Relaxed point defects in CuTeNa (P4/nmm)

Each is one defect in a periodic cell, named by the atoms that it adds and removes. Nearby atoms may have rearranged, and its site needn't be the most stable one. Unless it was free, the lattice is the bulk crystal's, which may come from another functional.

One Te vacancy (Cu16Na16Te15, charge +2), loosely relaxed in r2SCAN+rVV10:
47
Lattice="0 8.6643 -7.0573 8.6643 0 -7.0573 -8.6643 0 -7.0573" pbc="T T T"
Na -1.122 7.54 -19.015
Na 1.087 5.516 -16.486
Te -1.065 7.607 -15.798
Te 3.223 7.607 -15.737
Te -1.089 3.256 -15.563
Te -5.417 7.582 -15.558
Cu 1.058 3.818 -14.295
Cu -0.992 5.606 -14.103
Cu 3.164 5.553 -14.106
Cu 1.037 7.477 -14.12
Cu -3.07 7.668 -14.108
Cu 5.276 7.666 -14.108
Te -3.25 5.41 -12.612
Te 5.415 5.411 -12.612
Te 1.082 5.445 -12.405
Na 3.287 3.29 -11.957
Na -1.126 3.29 -11.927
Na -5.37 7.535 -11.923
Na -5.429 3.233 -11.684
Na -1.069 7.595 -11.684
Na 3.243 7.587 -11.717
Na -3.16 1.093 -9.424
Na 5.308 1.076 -9.432
Na 1.07 5.32 -9.429
Na 5.417 5.415 -9.356
Na -3.249 5.414 -9.348
Na 1.081 1.085 -9.15
Te -1.061 3.225 -8.68
Te 3.221 3.227 -8.738
Te -5.441 3.23 -8.486
Te -1.068 7.603 -8.488
Cu -4.855 1.066 -7.23
Cu 7.014 1.105 -7.237
Cu 1.098 7.014 -7.234
Cu -1.184 1.049 -7.06
Cu 3.353 1.124 -7.058
Cu -3.12 3.153 -7.054
Cu 5.228 3.152 -7.051
Cu 1.113 3.351 -7.061
Cu 3.158 5.233 -7.048
Cu -0.989 5.28 -7.049
Te 1.084 1.082 -5.571
Te -3.218 1.077 -5.351
Te 5.384 1.082 -5.345
Te 1.087 5.382 -5.345
Na -1.079 3.239 -4.66
Na 1.082 1.085 -2.209

One interstitial Cu atom (Cu17Na16Te16, charge +1), loosely relaxed in r2SCAN+rVV10:
49
Lattice="0 8.6643 -7.0573 8.6643 0 -7.0573 -8.6643 0 -7.0573" pbc="T T T"
Na -1.126 7.572 -18.881
Na 1.067 5.393 -16.434
Te 3.249 7.635 -16.004
Te -1.051 3.272 -15.679
Te -1.112 7.586 -15.69
Te -5.419 7.572 -15.542
Cu -0.829 1.093 -14.154
Cu 3.258 5.675 -14.16
Cu 1.332 7.573 -14.211
Cu 5.173 7.555 -14.213
Cu 1.058 3.02 -14.099
Cu -1.151 5.444 -14.147
Cu -7.699 7.667 -14.055
Cu -3.156 7.713 -14.057
Te 1.073 5.452 -12.65
Te -3.249 5.364 -12.58
Te 5.434 5.446 -12.644
Te 1.141 1.066 -12.347
Na -5.414 7.363 -12.071
Na 3.249 3.497 -12.029
Na -5.408 3.17 -11.752
Na -1.084 3.252 -11.823
Na -1.031 7.563 -11.831
Na 3.254 7.614 -11.716
Cu 3.247 1.081 -10.641
Na -3.293 1.068 -9.485
Na -3.236 5.386 -9.383
Na 1.091 5.456 -9.417
Na 5.402 5.456 -9.417
Na 0.85 1.107 -9.199
Na 5.632 1.103 -9.174
Te 3.244 3.187 -8.885
Te -5.422 3.282 -8.564
Te -1.124 3.273 -8.59
Te -1.06 7.593 -8.645
Cu 5.253 3.313 -7.156
Cu 3.242 1.003 -7.135
Cu -1.332 1.078 -7.086
Cu 1.26 3.303 -7.142
Cu 3.247 5.156 -7.073
Cu -0.998 5.482 -7.08
Cu -5.361 1.162 -7
Cu -3.255 2.97 -7.042
Te 1.066 1.081 -5.626
Te 5.444 1.08 -5.644
Te 1.09 5.356 -5.504
Te -3.286 1.062 -5.248
Na -1.067 3.256 -4.78
Na 1.127 1.081 -2.408
